Relaxed crystal structures

IrPt8Ga7Sn8 (F-43m), relaxed in r2SCAN:
{"group": "F-43m", "cell": {"a": 12.406}, "sites": [["Ir", "4a", 0, 0, 0], ["Pt", "16e", 0.1272, 0.1272, 0.1272], ["Pt", "16e", 0.6244, 0.6244, 0.6244], ["Ga", "4b", 0.5, 0.5, 0.5], ["Ga", "24g", 0.5005, 0.25, 0.25], ["Sn", "4c", 0.25, 0.25, 0.25], ["Sn", "4d", 0.75, 0.75, 0.75], ["Sn", "24f", 0.2453, 0, 0]]}

RePt8Ga7Sn8 (F-43m), no spin, relaxed in r2SCAN:
{"group": "F-43m", "cell": {"a": 12.397}, "sites": [["Re", "4a", 0, 0, 0], ["Pt", "16e", 0.1229, 0.1229, 0.1229], ["Pt", "16e", 0.6243, 0.6243, 0.6243], ["Ga", "4b", 0.5, 0.5, 0.5], ["Ga", "24g", 0.4985, 0.25, 0.25], ["Sn", "4c", 0.25, 0.25, 0.25], ["Sn", "4d", 0.75, 0.75, 0.75], ["Sn", "24f", 0.2488, 0, 0]]}

MnPt8Ga7Sn8 (F-43m), relaxed in r2SCAN:
{"group": "F-43m", "cell": {"a": 12.427}, "sites": [["Mn", "4a", 0, 0, 0], ["Pt", "16e", 0.1263, 0.1263, 0.1263], ["Pt", "16e", 0.6244, 0.6244, 0.6244], ["Ga", "4b", 0.5, 0.5, 0.5], ["Ga", "24g", 0.5002, 0.25, 0.25], ["Sn", "4c", 0.25, 0.25, 0.25], ["Sn", "4d", 0.75, 0.75, 0.75], ["Sn", "24f", 0.2482, 0, 0]]}

Pt8Ga7Sn8Te (F-43m), relaxed in r2SCAN:
{"group": "F-43m", "cell": {"a": 12.524}, "sites": [["Pt", "16e", 0.1273, 0.1273, 0.1273], ["Pt", "16e", 0.628, 0.628, 0.628], ["Ga", "4a", 0, 0, 0], ["Ga", "24g", 0.0006, 0.25, 0.25], ["Sn", "4c", 0.25, 0.25, 0.25], ["Sn", "4d", 0.75, 0.75, 0.75], ["Sn", "24f", 0.2424, 0, 0], ["Te", "4b", 0.5, 0.5, 0.5]]}

Pt8Ga7Sn9 (F-43m), no spin, relaxed in r2SCAN:
{"group": "F-43m", "cell": {"a": 12.489}, "sites": [["Pt", "16e", 0.1259, 0.1259, 0.1259], ["Pt", "16e", 0.6268, 0.6268, 0.6268], ["Ga", "4a", 0, 0, 0], ["Ga", "24g", 0, 0.25, 0.25], ["Sn", "4c", 0.25, 0.25, 0.25], ["Sn", "4d", 0.75, 0.75, 0.75], ["Sn", "24f", 0.2462, 0, 0], ["Sn", "4b", 0.5, 0.5, 0.5]]}

TcPt8Ga7Sn8 (F-43m), no spin, relaxed in r2SCAN:
{"group": "F-43m", "cell": {"a": 12.394}, "sites": [["Tc", "4a", 0, 0, 0], ["Pt", "16e", 0.1242, 0.1242, 0.1242], ["Pt", "16e", 0.6243, 0.6243, 0.6243], ["Ga", "4b", 0.5, 0.5, 0.5], ["Ga", "24g", 0.4988, 0.25, 0.25], ["Sn", "4c", 0.25, 0.25, 0.25], ["Sn", "4d", 0.75, 0.75, 0.75], ["Sn", "24f", 0.2477, 0, 0]]}

Pt8Ga7Sn8Sb (F-43m), relaxed in r2SCAN:
{"group": "F-43m", "cell": {"a": 12.496}, "sites": [["Pt", "16e", 0.1265, 0.1265, 0.1265], ["Pt", "16e", 0.6268, 0.6268, 0.6268], ["Ga", "4a", 0, 0, 0], ["Ga", "24g", 0.0003, 0.25, 0.25], ["Sn", "4c", 0.25, 0.25, 0.25], ["Sn", "4d", 0.75, 0.75, 0.75], ["Sn", "24f", 0.2443, 0, 0], ["Sb", "4b", 0.5, 0.5, 0.5]]}

RuPt8Ga7Sn8 (F-43m), relaxed in r2SCAN:
{"group": "F-43m", "cell": {"a": 12.396}, "sites": [["Ru", "4a", 0, 0, 0], ["Pt", "16e", 0.1258, 0.1258, 0.1258], ["Pt", "16e", 0.6243, 0.6243, 0.6243], ["Ga", "4b", 0.5, 0.5, 0.5], ["Ga", "24g", 0.0001, 0.25, 0.25], ["Sn", "4c", 0.25, 0.25, 0.25], ["Sn", "4d", 0.75, 0.75, 0.75], ["Sn", "24f", 0.2465, 0, 0]]}

RuPt8Ga7Sn8 (F-43m), relaxed in PBEsol:
{"group": "F-43m", "cell": {"a": 12.357}, "sites": [["Ru", "4a", 0, 0, 0], ["Pt", "16e", 0.1258, 0.1258, 0.1258], ["Pt", "16e", 0.6243, 0.6243, 0.6243], ["Ga", "4b", 0.5, 0.5, 0.5], ["Ga", "24g", 0, 0.25, 0.25], ["Sn", "4c", 0.25, 0.25, 0.25], ["Sn", "4d", 0.75, 0.75, 0.75], ["Sn", "24f", 0.2457, 0, 0]]}

OsPt8Ga7Sn8 (F-43m), relaxed in r2SCAN:
{"group": "F-43m", "cell": {"a": 12.394}, "sites": [["Os", "4a", 0, 0, 0], ["Pt", "16e", 0.1248, 0.1248, 0.1248], ["Pt", "16e", 0.6246, 0.6246, 0.6246], ["Ga", "4b", 0.5, 0.5, 0.5], ["Ga", "24g", 0.0005, 0.25, 0.25], ["Sn", "4c", 0.25, 0.25, 0.25], ["Sn", "4d", 0.75, 0.75, 0.75], ["Sn", "24f", 0.2471, 0, 0]]}

FePt8Ga7Sn8 (F-43m), relaxed in r2SCAN:
{"group": "F-43m", "cell": {"a": 12.402}, "sites": [["Fe", "4a", 0, 0, 0], ["Pt", "16e", 0.1243, 0.1243, 0.1243], ["Pt", "16e", 0.6242, 0.6242, 0.6242], ["Ga", "4b", 0.5, 0.5, 0.5], ["Ga", "24g", 0.0003, 0.25, 0.25], ["Sn", "4c", 0.25, 0.25, 0.25], ["Sn", "4d", 0.75, 0.75, 0.75], ["Sn", "24f", 0.2482, 0, 0]]}
